Relaxed structures: Zr5TaSi4

Biaxial strain was applied to Zr5TaSi4 in the (001) plane. Positive strain is tensile. The atoms and the rest of the lattice relaxed, so that the only stress is the imposed one.

Zr5TaSi4 (P4/m), relaxed in PBEsol (GPAW):
{"group": "P4/m", "cell": {"a": 6.935, "c": 3.68}, "sites": [["Si", "4j", 0.1257, 0.6223, 0], ["Ta", "1c", 0.5, 0.5, 0], ["Zr", "1a", 0, 0, 0], ["Zr", "4k", 0.1794, 0.3294, 0.5]]}

Zr5TaSi4 (P4/m), -1.2% biaxial strain in the (001) plane, relaxed in r2SCAN (VASP):
{"group": "P4/m", "cell": {"a": 6.892, "c": 3.772}, "sites": [["Si", "4j", 0.1261, 0.6213, 0], ["Ta", "1c", 0.5, 0.5, 0], ["Zr", "1a", 0, 0, 0], ["Zr", "4k", 0.1795, 0.3291, 0.5]]}

Zr5TaSi4 (P4/m), -1.2% biaxial strain in the (001) plane, relaxed in PBEsol (GPAW):
{"group": "P4/m", "cell": {"a": 6.852, "c": 3.719}, "sites": [["Si", "4j", 0.1262, 0.6221, 0], ["Ta", "1c", 0.5, 0.5, 0], ["Zr", "1a", 0, 0, 0], ["Zr", "4k", 0.1793, 0.3289, 0.5]]}

Zr5TaSi4 (P4/m), +1.2% biaxial strain in the (001) plane, relaxed in r2SCAN (VASP):
{"group": "P4/m", "cell": {"a": 7.059, "c": 3.696}, "sites": [["Si", "4j", 0.1251, 0.6217, 0], ["Ta", "1c", 0.5, 0.5, 0], ["Zr", "1a", 0, 0, 0], ["Zr", "4k", 0.1798, 0.3301, 0.5]]}

Zr5TaSi4 (P4/m), +1.2% biaxial strain in the (001) plane, relaxed in PBEsol (GPAW):
{"group": "P4/m", "cell": {"a": 7.018, "c": 3.635}, "sites": [["Si", "4j", 0.1256, 0.6226, 0], ["Ta", "1c", 0.5, 0.5, 0], ["Zr", "1a", 0, 0, 0], ["Zr", "4k", 0.1795, 0.3297, 0.5]]}

Zr5TaSi4 (P4/m), +2.4% biaxial strain in the (001) plane, relaxed in r2SCAN (VASP):
{"group": "P4/m", "cell": {"a": 7.143, "c": 3.649}, "sites": [["Si", "4j", 0.1249, 0.6221, 0], ["Ta", "1c", 0.5, 0.5, 0], ["Zr", "1a", 0, 0, 0], ["Zr", "4k", 0.1799, 0.3305, 0.5]]}

Zr5TaSi4 (P4/m), +2.4% biaxial strain in the (001) plane, relaxed in PBEsol (GPAW):
{"group": "P4/m", "cell": {"a": 7.101, "c": 3.59}, "sites": [["Si", "4j", 0.1254, 0.6229, 0], ["Ta", "1c", 0.5, 0.5, 0], ["Zr", "1a", 0, 0, 0], ["Zr", "4k", 0.1795, 0.3302, 0.5]]}

Zr5TaSi4 (P4/m), +2.4% biaxial strain in the (001) plane, other dimensions held, relaxed in r2SCAN (VASP):
{"group": "P4/m", "cell": {"a": 7.143, "c": 3.735}, "sites": [["Si", "4j", 0.1254, 0.6219, 0], ["Ta", "1c", 0.5, 0.5, 0], ["Zr", "1a", 0, 0, 0], ["Zr", "4k", 0.18, 0.3308, 0.5]]}

Zr5TaSi4 (P4/m), +2.4% biaxial strain in the (001) plane, other dimensions held, relaxed in PBEsol (GPAW):
{"group": "P4/m", "cell": {"a": 7.101, "c": 3.68}, "sites": [["Si", "4j", 0.1259, 0.623, 0], ["Ta", "1c", 0.5, 0.5, 0], ["Zr", "1a", 0, 0, 0], ["Zr", "4k", 0.1796, 0.3305, 0.5]]}
